Relaxed structures: Pd2In3 with Zn on 2 of 12 In sites

The cell and atoms relaxed within their starting symmetry. The learned potential PET-MAD chose the sites of any additives.

The crystal (In10Pd8Zn2), relaxed in r2SCAN:
{"group": "P-1", "cell": {"a": 7.119, "b": 7.129, "c": 8.941, "alpha": 71.74, "beta": 71.79, "gamma": 65.8}, "sites": [["In", "2i", 0.0904, 0.7625, 0.7818], ["In", "2i", 0.0965, 0.7576, 0.2902], ["In", "2i", 0.2492, 0.2501, 0.8749], ["In", "2i", 0.4049, 0.7403, 0.9588], ["In", "2i", 0.4093, 0.7389, 0.4672], ["Pd", "2i", 0.1524, 0.4926, 0.5846], ["Pd", "2i", 0.1623, 0.4865, 0.0943], ["Pd", "2i", 0.3394, 0.0128, 0.1688], ["Pd", "2i", 0.3461, 0.0076, 0.657], ["Zn", "2i", 0.2507, 0.2498, 0.3776]]}
